Relaxed structures: amorphous SiO2/HfO2 with an oxide layer of 75% Ag and 25% Ge

Each slab has the added oxide between SiO2 below and HfO2 above. Learned potentials melted, quenched and relaxed it. DFT then relaxed only its middle, for up to 12 steps.

A slab (Ag6Ge2Hf24O103Si24), relaxed in r2SCAN:
159
Lattice="10.5 0 0 0 10.5 0 0 0 29" pbc="T T F"
O 8.595 2.858 5.464
O 0.786 3.398 5.64
O 10.207 0.818 5.729
O 5.875 2.416 5.786
O 2.65 5.409 5.803
O 3.262 2.797 5.939
O 3.583 8.041 6.013
O 1.741 9.798 6.005
Si 10.053 2.413 6.067
O 4.184 0.282 6.225
Si 2.167 3.931 6.344
Si 7.246 3.088 6.365
O 9.866 8.601 6.423
Si 4.482 1.883 6.47
Si 0.245 10.005 6.539
O 7.181 4.684 6.648
O 5.073 6.066 6.577
Si 3.532 6.531 6.617
O 7.477 7.368 6.614
Si 3.209 9.513 6.6
Si 6.567 6.095 7.151
Si 8.673 8.107 7.447
O 10.048 2.59 7.677
O 7.49 2.323 7.775
O 2.063 4.099 7.978
O 4.572 2.184 8.059
O 2.935 6.519 8.137
O 0.291 10.341 8.129
O 3.147 9.309 8.202
O 8.343 9.506 8.241
Si 8.811 2.454 8.697
O 8.938 7.068 8.716
O 6.499 6.269 8.772
Si 2.335 5.307 9.049
Si 9.527 10.202 9.139
O 5.399 10.293 9.147
Si 4.905 1.365 9.395
O 9.001 1.152 9.616
O 8.794 3.792 9.557
Si 3.874 9.786 9.559
O 0.981 5.729 9.835
Si 7.674 6.786 9.764
O 3.478 0.819 10.055
O 3.427 4.922 10.174
O 5.937 2.193 10.297
O 7.249 8.184 10.476
O 10.017 9.44 10.485
O 3.749 8.703 10.743
O 7.872 5.683 10.943
Si 8.598 4.224 11.093
Si 0.583 5.755 11.414
O 7.208 0.251 11.558
Si 6.729 1.801 11.666
O 7.904 2.94 11.821
O 10.046 4.551 11.758
Si 3.462 5.217 11.77
O 10.454 7.191 11.787
Si 7.171 9.151 11.781
Si 10.102 8.76 11.957
O 4.349 6.539 12.105
Si 4.266 8.151 12.188
O 1.933 5.515 12.273
O 4.001 3.902 12.472
O 5.764 8.732 12.51
O 8.579 8.848 12.595
O 5.682 1.885 12.878
O 0.725 9.446 12.907
O 3.205 8.544 13.366
Si 5.072 3.261 13.518
O 6.281 4.277 13.69
Si 1.978 9.492 13.994
O 2.642 0.421 14.273
Ag 7.537 7.363 14.403
O 8.946 5.439 14.45
Ag 0.206 4.112 14.779
O 4.267 2.923 14.866
Ag 10.268 7.169 14.994
Hf 7.438 4.537 15.303
O 6.617 9.223 15.338
O 1.441 8.915 15.423
Ag 9.265 1.846 15.548
Ag 4.543 8.361 15.516
O 1.002 2.258 15.749
Ag 3.815 5.581 15.656
Hf 2.976 1.719 15.776
O 6.076 5.906 15.846
O 7.209 2.537 15.886
O 1.635 5.785 15.887
O 9.314 9.237 16.319
Ge 7.611 9.26 16.72
O 4.538 1.021 17.141
O 2.767 3.313 17.271
O 7.951 4.797 17.297
Hf 0.664 9.417 17.271
O 2.115 0.554 17.388
Hf 6.181 2.151 17.549
Ge 1.052 5.756 17.52
O 4.687 7.38 17.538
O 10.167 0.751 17.66
O 0.086 4.242 17.737
O 0.066 7.271 17.652
O 7.312 0.164 17.823
O 5.351 4.022 17.758
O 7.478 7.827 17.811
Hf 0.985 2.364 17.931
Hf 6.195 5.998 17.917
O 2.098 8.878 18.639
O 2.382 5.742 18.694
O 7.643 2.463 18.931
Hf 3.551 0.541 18.971
Hf 3.685 3.926 18.984
Hf 8.827 4.221 19.032
Hf 8.812 0.754 19.111
Hf 9.011 7.379 19.109
Hf 3.541 7.595 19.092
O 2.321 2.219 19.444
O 9.713 9.314 19.397
O 4.872 2.142 19.47
O 7.589 5.87 19.465
O 10.064 2.399 19.552
O 4.785 5.78 19.556
O 10.12 5.774 19.64
O 4.605 9.361 19.561
O 3.627 0.548 21.203
O 8.878 0.554 21.197
O 3.624 4.051 21.201
O 8.872 4.053 21.198
O 8.875 7.545 21.201
O 3.626 7.552 21.204
O 0.903 0.547 21.399
O 6.155 0.548 21.39
O 0.901 4.048 21.403
O 6.151 4.048 21.391
O 0.903 7.542 21.402
O 6.153 7.549 21.392
Hf 5.037 2.297 21.682
Hf 10.289 2.297 21.685
Hf 5.037 5.798 21.681
Hf 10.287 5.795 21.691
Hf 5.037 9.298 21.685
Hf 10.29 9.295 21.684
Hf 2.374 0.545 22.788
Hf 7.624 0.548 22.78
Hf 2.375 4.046 22.789
Hf 7.621 4.047 22.782
Hf 2.374 7.544 22.791
Hf 7.622 7.547 22.783
O 1.226 2.296 23.215
O 3.667 2.297 23.154
O 6.474 2.298 23.208
O 8.915 2.3 23.153
O 1.228 5.795 23.221
O 3.671 5.798 23.157
O 6.475 5.798 23.206
O 8.916 5.797 23.162
O 1.226 9.294 23.214
O 3.668 9.3 23.16
O 6.476 9.298 23.209
O 8.916 9.301 23.151

A slab (Ag6Ge2Hf24O103Si24), relaxed in r2SCAN:
159
Lattice="10.5 0 0 0 10.5 0 0 0 29" pbc="T T F"
O 2.804 2.815 5.515
O 8.186 3.61 5.496
O 4.209 0.537 5.726
O 5.684 2.677 5.662
O 0.268 4.088 5.836
O 9.304 6.249 5.753
O 7.726 0.898 5.88
O 0.856 7.983 5.937
Si 4.201 2.12 6.088
Si 7.235 2.443 6.17
Si 9.264 4.665 6.169
O 3.549 8.567 6.245
O 8.827 8.846 6.179
O 6.186 9.282 6.158
Si 1.425 3.113 6.406
Si 9.853 7.605 6.489
Si 4.667 9.713 6.546
Si 7.643 9.903 6.572
O 0.707 1.694 6.8
Si 2.077 8.446 6.921
O 1.689 9.894 7.526
O 4.124 2.274 7.694
O 8.797 4.752 7.724
O 7.365 2.613 7.793
O 1.978 3.761 7.792
Si 0.971 0.713 8.083
O 10.065 7.369 8.115
O 4.688 10.034 8.135
O 2.145 7.383 8.154
O 7.71 10.076 8.182
Si 2.926 2.761 8.661
Si 7.881 3.848 8.71
O 10.11 0.345 8.846
Si 6.222 10.136 9.025
O 1.993 1.491 9.09
Si 0.854 7.152 9.118
O 8.819 2.706 9.628
Si 8.687 1.067 9.762
O 7.045 4.718 9.756
O 0.827 5.72 9.831
O 6.007 8.789 9.843
O 6.953 0.826 9.921
O 3.598 3.489 9.878
O 0.969 8.3 10.259
O 9.126 0.549 11.285
Ag 0.687 1.905 11.33
Si 6.595 5.144 11.293
O 6.2 6.705 11.306
Si 3.735 3.979 11.407
Si 1.157 5.335 11.392
Si 6.343 8.3 11.351
O 2.787 5.271 11.577
O 7.876 8.757 11.61
O 5.279 4.293 11.664
O 0.407 4.022 11.802
Si 1.097 8.205 11.873
O 3.195 2.753 12.286
O 0.744 6.665 12.279
O 5.23 8.995 12.295
Si 8.944 9.742 12.322
O 7.734 4.896 12.405
O 2.573 8.553 12.419
O 10.473 9.183 12.464
O 3.479 0.367 13.101
Si 3.854 9.298 13.106
Si 3.175 1.869 13.64
Ag 10.411 3.391 13.866
O 8.492 9.938 13.85
Si 7.643 5.484 13.962
O 8.099 7.031 13.987
O 1.785 2.029 14.437
O 6.183 5.137 14.53
Ag 1.542 6.042 14.521
O 4.373 2.358 14.614
O 4.067 8.769 14.615
O 8.842 4.733 14.843
Ag 9.377 1.026 14.928
O 2.87 4.488 15.018
Hf 8.599 8.312 15.441
O 5.681 0.444 15.699
O 10.436 7.002 15.698
Hf 4.69 4.717 15.844
O 6.75 8.57 15.879
Ge 5.198 9.264 15.901
Si 4.789 1.724 16.093
Hf 1.809 3.095 16.308
O 0.019 1.903 16.43
Ge 9.431 5.437 16.407
O 10.052 9.502 16.436
O 5.629 3.002 16.646
O 4.872 6.369 16.778
O 3.418 1.321 16.87
O 0.47 4.597 16.851
O 8.406 6.817 17.037
Ag 7.673 2.215 17.072
Hf 1.002 8.226 17.113
O 4.26 9.062 17.326
O 3.332 3.96 17.409
O 8.614 4.22 17.515
O 8.354 0.281 17.866
O 2.571 7.176 17.904
Hf 10.351 0.688 17.979
O 1.521 10.011 18.148
O 1.276 2.531 18.4
Hf 4.778 7.172 18.577
O 0.122 7.426 18.608
Hf 3.64 0.033 18.744
O 5.578 0.507 18.743
O 6.479 8.395 18.838
Hf 10.003 3.777 18.892
O 6.32 5.942 19.126
Hf 8.024 6.994 19.151
Hf 2.812 3.594 19.278
Ag 6.528 3.718 19.318
Hf 7.245 10.166 19.346
O 1.14 4.837 19.527
O 9.508 1.925 19.573
Hf 1.711 6.683 19.593
O 3.641 5.542 19.736
O 3.655 1.863 19.776
O 9.094 5.354 19.825
O 3.793 8.751 19.782
O 8.806 8.823 19.827
O 2.509 0.094 21.42
O 7.76 0.087 21.42
O 2.506 3.582 21.416
O 7.756 3.59 21.42
O 2.511 7.088 21.416
O 7.759 7.087 21.421
O 5.039 0.088 21.611
O 10.286 0.087 21.618
O 5.034 3.586 21.613
O 10.284 3.588 21.616
O 5.037 7.088 21.617
O 10.287 7.086 21.61
Hf 3.92 1.836 21.904
Hf 9.172 1.837 21.904
Hf 3.923 5.337 21.899
Hf 9.17 5.337 21.904
Hf 3.924 8.839 21.901
Hf 9.173 8.836 21.904
Hf 1.258 0.087 23.005
Hf 6.508 0.087 23.004
Hf 1.258 3.586 23.003
Hf 6.505 3.586 23.004
Hf 1.259 7.085 22.999
Hf 6.509 7.086 23.007
O 0.11 1.838 23.431
O 2.551 1.838 23.379
O 5.358 1.836 23.43
O 7.8 1.839 23.375
O 0.111 5.339 23.429
O 2.553 5.336 23.37
O 5.36 5.337 23.428
O 7.802 5.339 23.379
O 0.112 8.834 23.43
O 2.553 8.839 23.371
O 5.361 8.84 23.432
O 7.803 8.837 23.377

A slab (Ag6Ge2Hf24O103Si24), relaxed in r2SCAN:
159
Lattice="10.5 0 0 0 10.5 0 0 0 29" pbc="T T F"
O 7.322 1.73 5.403
O 6.641 9.567 5.483
O 9.236 10.458 5.512
O 0.609 8.67 5.628
O 7.77 4.581 5.721
O 7.495 7.1 5.669
O 1.306 0.767 5.872
O 10.034 6.24 5.934
Si 7.697 0.242 5.955
O 2.22 6.694 6.129
O 4.83 7.526 6.071
Si 6.352 8.117 6.215
Si 0.179 10.134 6.166
O 3.028 2.708 6.342
Si 7.357 3.101 6.31
Si 8.454 5.959 6.311
O 4.219 4.967 6.431
Si 0.727 7.261 6.429
Si 3.73 6.478 6.695
O 5.844 3.1 6.927
Si 1.938 1.7 7.044
Si 4.263 3.494 7.098
O 8.655 2.882 7.238
O 7.672 0.173 7.59
O 0.671 2.4 7.845
O 6.643 8.289 7.798
O 0.143 10.117 7.797
O 8.443 6.073 7.944
O 0.541 7.594 8.029
O 2.887 0.908 8.13
O 3.634 6.554 8.293
Si 9.725 2.888 8.426
Si 7.491 9.409 8.598
O 3.903 3.24 8.69
Si 0.024 8.908 8.877
O 10.012 4.357 9.06
O 8.921 8.779 9.115
Si 3.773 1.613 9.338
Si 8.726 5.361 9.34
O 9.233 2.045 9.706
O 7.214 4.763 9.679
Si 3.784 7.008 9.829
O 5.312 1.421 9.85
O 6.804 9.862 9.973
O 3.419 8.555 10.126
O 0.931 9.312 10.13
O 5.369 6.699 10.159
O 2.938 0.756 10.501
Si 6.019 5.267 10.634
O 9.126 6.18 10.692
O 4.835 4.174 10.814
O 2.925 5.96 10.767
Si 2.402 9.716 10.777
Si 6.277 0.601 10.93
Si 8.929 2.349 11.277
O 7.597 1.457 11.491
Si 3.456 4.633 11.553
O 2.395 3.42 11.734
O 8.542 3.863 11.776
O 10.402 2.191 12.05
Si 9.328 5.279 12.054
Ag 6.451 8.346 12.051
O 0.372 4.833 12.232
O 6.472 5.603 12.167
O 5.575 10.46 12.184
O 2.266 9.585 12.352
Si 0.963 3.349 12.542
O 3.989 5.031 13.049
Si 5.448 5.694 13.444
O 8.916 6.102 13.353
Ag 1.057 8.552 13.613
Ag 4.115 9.386 13.582
O 5.185 7.261 13.792
O 1.2 3.272 14.16
O 6.048 5.093 14.795
Si 9.111 6.684 14.882
O 10.409 7.622 15.023
Ag 3.082 4.25 15.222
O 7.72 7.402 15.249
Ag 7.344 3.518 15.529
Ag 1.926 6.866 15.824
Hf 5.808 7.137 15.798
Hf 0.152 3.625 15.88
O 9.412 5.377 15.87
O 9.151 2.335 15.95
O 3.986 6.045 16.262
O 5 8.823 16.537
O 0.874 2.458 17.311
O 0.975 4.857 17.352
O 8.223 0.021 17.748
O 3.462 3.481 17.658
O 6.145 6.505 17.669
O 0.251 0.081 17.921
Hf 9.46 1.718 17.896
O 0.544 7.433 17.948
O 8.512 7.359 17.88
O 5.245 0.628 17.971
O 5.867 3.603 17.962
O 8.954 3.79 18.113
Hf 4.45 5.349 18.136
Hf 9.688 5.71 18.11
Ge 4.384 9.01 18.155
Hf 9.579 8.985 18.392
Ge 4.551 2.212 18.464
O 2.891 9.757 18.546
O 3.677 7.379 18.588
Hf 1.675 3.617 18.965
Hf 6.902 0.252 19.293
Hf 1.574 0.371 19.416
O 2.956 1.913 19.389
Hf 7.252 3.775 19.443
O 2.85 5.258 19.41
Hf 1.823 7.076 19.427
Hf 7.059 7.169 19.378
O 8.097 1.886 19.48
O 5.585 8.966 19.529
O 8.238 5.581 19.668
O 0.349 2.068 19.775
O 0.408 5.508 19.801
O 8.115 9.016 19.786
O 5.637 2.093 19.928
O 5.674 5.49 19.883
O 0.519 8.999 19.924
O 1.552 0.251 21.51
O 6.801 0.251 21.5
O 1.55 3.749 21.507
O 6.799 3.754 21.5
O 1.552 7.255 21.506
O 6.8 7.251 21.498
O 4.273 0.255 21.693
O 9.526 0.252 21.7
O 4.27 3.752 21.692
O 9.524 3.753 21.7
O 4.274 7.253 21.7
O 9.523 7.255 21.695
Hf 0.141 2.003 21.992
Hf 5.389 2.004 21.979
Hf 0.137 5.505 21.985
Hf 5.387 5.502 21.982
Hf 0.142 9.002 21.991
Hf 5.39 9.004 21.98
Hf 2.808 0.252 23.091
Hf 8.053 0.251 23.086
Hf 2.803 3.751 23.09
Hf 8.051 3.752 23.086
Hf 2.803 7.252 23.09
Hf 8.05 7.252 23.085
O 1.509 2.003 23.468
O 3.953 2.002 23.509
O 6.757 2.005 23.453
O 9.198 2.002 23.513
O 1.506 5.506 23.458
O 3.948 5.498 23.51
O 6.753 5.503 23.457
O 9.196 5.505 23.509
O 1.511 9.001 23.465
O 3.954 9.005 23.509
O 6.758 9.003 23.454
O 9.2 9 23.513

A slab (Ag6Ge2Hf24O103Si24), relaxed in r2SCAN:
159
Lattice="10.5 0 0 0 10.5 0 0 0 29" pbc="T T F"
O 2.17 0.05 5.424
O 4.675 0.869 5.449
O 9.89 1.242 5.384
O 7.197 1.579 5.627
O 4.207 8.718 5.786
O 5.341 3.475 5.905
Si 0.76 0.581 6.077
Si 3.661 10.243 6.054
Si 5.706 1.906 6.169
O 4.379 6.017 6.163
O 2.787 3.875 6.266
Si 8.631 1.666 6.377
Si 4.265 4.461 6.618
Si 4.683 7.5 6.776
O 0.191 9.733 6.784
O 0.354 4.46 6.934
O 1.183 1.843 7.002
O 8.65 3.185 6.966
O 6.298 7.531 7.038
Si 1.56 3.396 7.213
O 8.454 5.859 7.341
O 8.646 0.603 7.619
Si 9.352 4.511 7.57
O 3.704 10.429 7.679
O 5.608 1.663 7.786
Si 7.62 7.162 7.925
O 8.622 8.437 7.922
Si 9.533 9.768 7.926
O 3.813 7.754 8.132
O 4.452 4.374 8.243
Si 4.726 0.668 8.709
O 2.054 3.38 8.759
O 9.582 4.357 9.166
Si 3.276 4.269 9.367
O 2.622 5.747 9.406
O 7.158 6.813 9.44
O 10.18 10.004 9.384
O 5.683 10.134 9.48
Si 3.401 7.142 9.552
O 3.78 1.377 9.815
O 0.24 6.664 9.992
O 2.391 8.125 10.341
Si 10.146 5.211 10.403
O 4.696 6.801 10.426
O 3.908 3.91 10.803
Si 6.244 7.027 10.761
Si 0.104 10.222 10.922
O 1.581 0.378 10.977
Si 1.067 7.543 11.092
Si 5.746 9.954 11.098
Si 3.121 0.797 11.195
O 0.766 4.367 11.276
O 6.375 8.511 11.338
O 9.023 5.621 11.455
O 0.196 8.775 11.626
O 6.803 0.485 11.727
O 9.485 0.584 11.744
O 4.22 10.168 11.672
O 6.588 6.037 11.98
O 3.054 1.966 12.3
Si 3.774 3.418 12.354
O 1.462 6.63 12.373
Si 7.942 5.383 12.608
Si 8.122 0.275 12.685
Ag 9.885 2.724 12.749
Si 1.275 5.054 12.71
O 7.709 3.839 12.84
O 2.746 4.466 13.098
O 5.082 3.344 13.248
O 8.242 9.32 13.31
O 7.972 1.405 13.8
O 0.188 4.709 13.821
Ag 4.891 6.092 14.018
O 8.39 6.125 14.003
Hf 6.726 2.988 14.439
O 5.924 7.938 14.357
Hf 7.855 8.025 14.753
Ag 5.526 10.048 14.823
O 0.679 0.221 15.408
O 8.54 3.547 15.403
O 9.858 8.253 15.439
Ag 9.805 1.806 15.456
Hf 9.653 5.12 15.601
O 5.916 4.482 15.668
O 6.026 1.548 15.752
Ag 3.457 4.516 15.887
O 1.267 5.161 16.172
Si 0.163 9.407 16.209
O 7.307 8.955 16.434
O 8.077 6.062 16.677
O 1.5 8.803 16.999
Ag 1.448 1.442 17.19
Hf 6.583 5.064 17.454
O 9.818 10.01 17.504
O 9.969 4.136 17.6
Hf 6.006 1.644 17.711
O 4.744 3.255 17.758
O 4.872 10.279 17.755
Ge 1.02 5.115 17.927
O 5.524 6.85 17.924
O 10.466 6.728 17.979
O 7.415 3.079 18.073
Hf 6.391 8.871 18.073
O 2.297 6.422 18.509
Ge 1.257 7.976 18.51
O 7.295 0.276 18.616
O 1.981 3.864 18.653
O 2.552 1.363 19.107
Hf 9.034 3.471 19.258
O 7.725 5.22 19.326
O 7.936 8.382 19.295
Hf 9.091 10.249 19.261
Hf 3.639 3.162 19.389
Hf 9.004 6.703 19.405
Hf 4.08 6.871 19.381
O 2.664 8.631 19.423
Hf 3.73 10.36 19.416
O 9.827 1.614 19.701
O 5.047 1.549 19.83
O 4.693 5.023 19.848
O 10.498 8.534 19.784
O 10.301 5.056 19.924
O 5.133 8.6 19.884
O 3.868 3.309 21.499
O 9.119 3.303 21.495
O 3.861 6.818 21.503
O 9.113 6.813 21.496
O 3.859 10.316 21.5
O 9.11 10.313 21.494
O 1.147 3.31 21.687
O 6.396 3.311 21.687
O 1.139 6.812 21.694
O 6.388 6.814 21.697
O 1.137 10.314 21.694
O 6.387 10.312 21.696
Hf 0.025 1.562 21.98
Hf 5.275 1.563 21.983
Hf 0.03 5.058 21.978
Hf 5.279 5.06 21.984
Hf 0.024 8.563 21.98
Hf 5.272 8.564 21.988
Hf 2.612 3.31 23.082
Hf 7.864 3.308 23.078
Hf 2.61 6.813 23.085
Hf 7.863 6.811 23.081
Hf 2.608 10.314 23.084
Hf 7.86 10.311 23.08
O 9.158 5.057 23.447
O 1.461 1.566 23.509
O 3.903 1.563 23.457
O 6.713 1.564 23.508
O 9.153 1.558 23.453
O 1.466 5.06 23.508
O 3.907 5.062 23.453
O 6.719 5.059 23.508
O 1.461 8.563 23.508
O 3.902 8.568 23.46
O 6.714 8.562 23.511
O 9.154 8.563 23.451

A slab (Ag6Ge2Hf24O103Si24), relaxed in r2SCAN:
159
Lattice="10.5 0 0 0 10.5 0 0 0 29" pbc="T T F"
O 2.688 8.373 5.417
O 8.114 7.74 5.514
O 5.634 8.903 5.456
O 8.917 5.226 5.749
O 0.233 7.231 5.738
O 9.83 2.774 5.961
O 2.514 5.866 6.086
Si 4.132 8.754 6.118
O 1.936 1.716 6.237
O 7.098 3.295 6.165
Si 9.237 6.753 6.177
Si 1.753 7.309 6.264
Si 7.04 8.724 6.261
O 4.581 2.198 6.426
O 4.945 4.82 6.407
Si 8.638 3.799 6.462
O 7.721 10.191 6.48
O 3.812 10.216 6.726
O 10.269 0.332 6.833
Si 0.407 1.832 6.788
Si 5.612 3.394 6.83
Si 3.354 1.25 6.938
Si 3.883 5.871 6.982
O 4.424 7.41 7.006
Si 8.854 0.055 7.592
O 9.16 6.843 7.8
O 6.888 8.104 7.782
O 1.863 7.658 7.883
O 8.757 3.938 8.089
O 0.353 2.418 8.327
O 8.46 1.379 8.442
O 5.71 3.415 8.435
O 3.043 1.366 8.506
O 3.432 5.638 8.537
O 9.001 9.326 8.637
Si 8.254 7.881 8.654
Si 9.342 2.672 8.92
Si 2.546 6.866 9.162
Ag 5.626 7.298 9.941
Si 5.528 3.304 10.003
O 3.514 7.916 9.974
Si 3.232 1.404 10.101
O 1.402 6.368 10.135
O 7.88 7.31 10.111
O 4.083 2.75 10.401
O 9.328 2.822 10.515
O 3.872 10.481 10.514
O 5.766 4.781 10.645
O 6.541 2.248 10.71
O 1.546 9.266 10.887
O 9.967 0.372 10.995
O 1.953 1.666 11.048
Si 3.143 9.13 11.104
O 9.628 5.701 11.244
O 1.395 4.183 11.401
Si 0.754 5.666 11.444
O 9.63 8.366 11.378
Si 9.572 1.737 11.71
Si 8.713 7.013 11.7
Si 0.154 9.553 11.65
Si 1.671 2.81 12.171
Si 6.251 5.089 12.185
O 7.012 6.502 12.206
Si 6.85 2.346 12.304
O 8.201 1.513 12.592
O 7.308 3.908 12.553
O 3.608 8.807 12.574
O 0.191 2.336 12.746
Ag 5.406 7.87 12.738
O 1.15 6.332 12.849
O 4.953 4.903 13.144
O 5.543 2.101 13.222
O 0.469 9.978 13.179
O 2.82 2.914 13.306
O 9.005 7.071 13.345
Ge 4.428 3.355 13.88
Ag 9.047 3.739 14.064
Hf 0.017 6.679 14.466
Ge 0.355 9.816 14.906
O 1.092 8.228 15.242
O 9.097 9.646 15.219
O 10.392 4.923 15.348
O 4.525 3.45 15.576
O 7.327 4.366 15.767
O 1.014 0.547 15.898
Ag 3.189 7.536 16.003
O 9.117 7.155 16.111
Ag 3.375 0.552 16.3
Si 8.833 8.693 16.511
Hf 8.97 4.912 16.786
O 4.952 6.332 16.801
Hf 5.726 4.368 16.983
O 7.503 8.932 17.425
Ag 5.797 0.738 17.564
O 9.957 9.2 17.609
O 4.719 9.327 17.642
O 2.136 2.102 17.764
O 9.206 3.272 17.828
O 2.067 6.33 17.771
O 7.214 5.879 17.902
O 6.511 2.718 17.95
Hf 5.813 7.66 18.017
O 1.932 9.385 18.044
Hf 0.832 0.633 18.07
O 9.938 5.889 18.36
Hf 0.672 7.616 18.432
O 4.292 4.212 18.683
O 9.539 0.817 19.014
Hf 8.047 2.467 19.232
Hf 3.131 5.807 19.343
Hf 3.186 2.517 19.382
O 4.406 7.517 19.422
Hf 3.424 9.503 19.422
Hf 8.477 9.577 19.43
O 4.268 0.809 19.463
Hf 8.374 6.173 19.555
O 7.083 7.816 19.801
O 9.64 7.92 19.798
O 7.185 0.605 19.887
O 1.776 0.684 19.905
O 2.022 4.205 19.96
O 7.544 4.287 19.981
O 1.904 7.658 19.979
O 3.104 2.483 21.562
O 8.355 2.475 21.564
O 3.11 5.975 21.562
O 8.359 5.978 21.561
O 3.109 9.473 21.564
O 8.358 9.475 21.563
O 0.579 2.476 21.759
O 5.829 2.477 21.758
O 0.585 5.978 21.753
O 5.834 5.978 21.761
O 0.582 9.477 21.759
O 5.832 9.476 21.755
Hf 1.695 0.727 22.048
Hf 6.946 0.727 22.048
Hf 1.698 4.228 22.046
Hf 6.946 4.227 22.047
Hf 1.701 7.728 22.047
Hf 6.951 7.727 22.049
Hf 4.358 2.477 23.145
Hf 9.609 2.475 23.148
Hf 4.363 5.976 23.147
Hf 9.616 5.976 23.143
Hf 4.366 9.475 23.146
Hf 9.613 9.474 23.147
O 3.069 0.732 23.517
O 8.318 0.727 23.52
O 3.066 4.23 23.522
O 8.319 4.23 23.518
O 3.074 7.726 23.522
O 8.325 7.728 23.521
O 0.259 0.726 23.575
O 5.509 0.725 23.571
O 0.26 4.227 23.569
O 5.508 4.225 23.572
O 0.266 7.725 23.57
O 5.515 7.728 23.573

A slab (Ag6Ge2Hf24O103Si24), relaxed in r2SCAN:
159
Lattice="10.5 0 0 0 10.5 0 0 0 29" pbc="T T F"
O 8.064 9.692 5.41
O 6.904 7.275 5.651
O 8.141 2.042 5.851
O 1.685 6.778 5.921
O 9.667 7.594 5.926
O 1.143 9.414 5.915
O 4.306 6.373 6.048
Si 8.178 8.204 6.115
O 1.596 1.596 6.229
O 2.412 4.269 6.289
Si 8.206 0.493 6.405
Si 0.683 7.931 6.449
O 10.346 3.455 6.604
Si 2.838 5.842 6.575
Si 5.647 7.048 6.704
Si 0.858 0.258 6.797
O 9.749 0.4 6.919
Si 1.409 3.101 6.862
Si 8.802 3.103 6.928
O 8.108 4.556 7.103
O 5.395 8.51 7.433
O 6.993 0.261 7.5
O 7.948 8.412 7.736
O 6.148 6.028 7.852
O 0.767 7.976 8.079
O 2.857 6.079 8.169
Si 6.639 9.309 8.168
O 8.52 2.298 8.324
O 1.36 10.481 8.32
O 1.627 2.932 8.449
Si 7.375 5.182 8.42
Si 0.899 9.18 9.17
O 6.852 3.969 9.354
O 8.196 6.112 9.491
O 3.691 3.976 9.561
Si 3.294 5.569 9.625
Si 7.815 2.7 9.721
O 6.396 9.454 9.713
Si 2.558 2.827 9.817
O 9.896 9.529 9.761
O 3.212 1.376 10.199
O 6.829 1.548 10.284
O 4.507 6.352 10.292
O 1.826 8.857 10.428
O 1.963 5.769 10.543
O 8.938 3.05 10.836
Si 6.579 0.048 10.874
Si 7.965 6.551 11.066
O 1.787 3.3 11.184
Si 9.298 9.267 11.24
O 6.551 7.217 11.443
O 9.072 7.684 11.436
O 5.173 0.064 11.642
O 7.973 10.134 11.618
Si 3.734 0.892 11.714
Ag 5.647 3.281 11.681
Si 1.582 4.809 11.79
Si 5.146 6.459 11.812
O 8.084 5.23 11.991
Si 1.562 9.22 11.991
Si 9.15 4.036 12.124
O 0.034 4.841 12.156
O 0.014 9.777 12.237
O 2.64 10.347 12.375
O 3.946 2.125 12.635
O 5.3 5.138 12.648
O 4.144 7.44 12.666
O 1.595 7.885 12.862
O 2.379 5.396 13.101
O 9.047 3.134 13.463
Si 2.815 6.951 13.473
Ag 9.412 0.166 14.231
Ag 3.858 3.312 14.383
O 7.452 9.598 14.628
O 7.046 6.413 14.727
Ag 5.817 0.378 14.767
Ag 3.35 9.561 14.898
O 2.878 7.397 15.018
Si 8.678 3.283 15.056
O 7.061 3.53 15.074
O 3.956 1.084 15.495
Ge 6.311 5.052 15.514
O 4.589 4.852 15.718
Hf 7.454 8.046 15.719
Ag 0.892 8.155 15.727
O 9.082 1.878 15.794
O 9.394 4.532 15.793
O 9.259 8.043 16.579
O 6.133 7.743 17.175
O 6.51 5.245 17.314
Hf 4.085 1.25 17.426
O 2.87 9.853 17.4
O 3.087 3.074 17.457
O 5.578 2.729 17.634
O 0.544 3.008 17.561
O 0.161 10.238 17.57
Hf 9.707 1.458 17.749
Hf 9.932 4.712 17.717
O 0.592 6.533 17.711
O 5.423 10.156 17.712
Hf 4.422 4.543 17.768
O 3.648 6.482 17.842
Hf 4.205 8.426 17.914
Ge 9.597 7.731 18.308
O 8.607 3.383 18.411
O 7.963 0.976 18.635
O 8.703 6.161 18.619
Hf 6.762 6.583 18.91
O 8.065 8.477 18.979
Hf 1.567 10.046 19.027
Hf 6.842 2.829 19.134
O 2.826 1.175 19.154
Hf 1.827 2.98 19.152
Hf 1.995 6.404 19.212
Hf 6.744 10.021 19.196
O 3.031 4.651 19.41
O 2.78 8.316 19.39
O 0.298 1.331 19.603
O 0.484 4.727 19.59
O 5.792 4.746 19.559
O 5.515 8.201 19.594
O 0.237 8.273 19.56
O 5.665 1.238 19.739
O 1.525 3 21.265
O 6.78 2.996 21.273
O 1.529 6.495 21.264
O 6.78 6.49 21.269
O 1.525 9.993 21.264
O 6.774 9.999 21.271
O 4.25 2.996 21.458
O 9.501 3 21.469
O 4.253 6.496 21.466
O 9.501 6.499 21.461
O 4.249 9.998 21.466
O 9.495 9.996 21.456
Hf 0.11 1.246 21.744
Hf 0.116 4.75 21.75
Hf 0.114 8.249 21.746
Hf 5.365 1.248 21.756
Hf 5.367 4.745 21.752
Hf 5.363 8.247 21.753
Hf 2.777 2.995 22.849
Hf 8.028 2.997 22.859
Hf 2.777 6.495 22.852
Hf 8.03 6.496 22.854
Hf 2.774 9.995 22.851
Hf 8.028 9.995 22.853
O 1.478 1.246 23.217
O 6.731 1.25 23.232
O 6.731 4.746 23.231
O 1.479 4.751 23.227
O 1.482 8.248 23.221
O 6.734 8.245 23.223
O 9.173 1.242 23.273
O 3.919 1.25 23.277
O 3.921 4.742 23.272
O 9.175 4.751 23.277
O 3.923 8.245 23.277
O 9.176 8.248 23.274
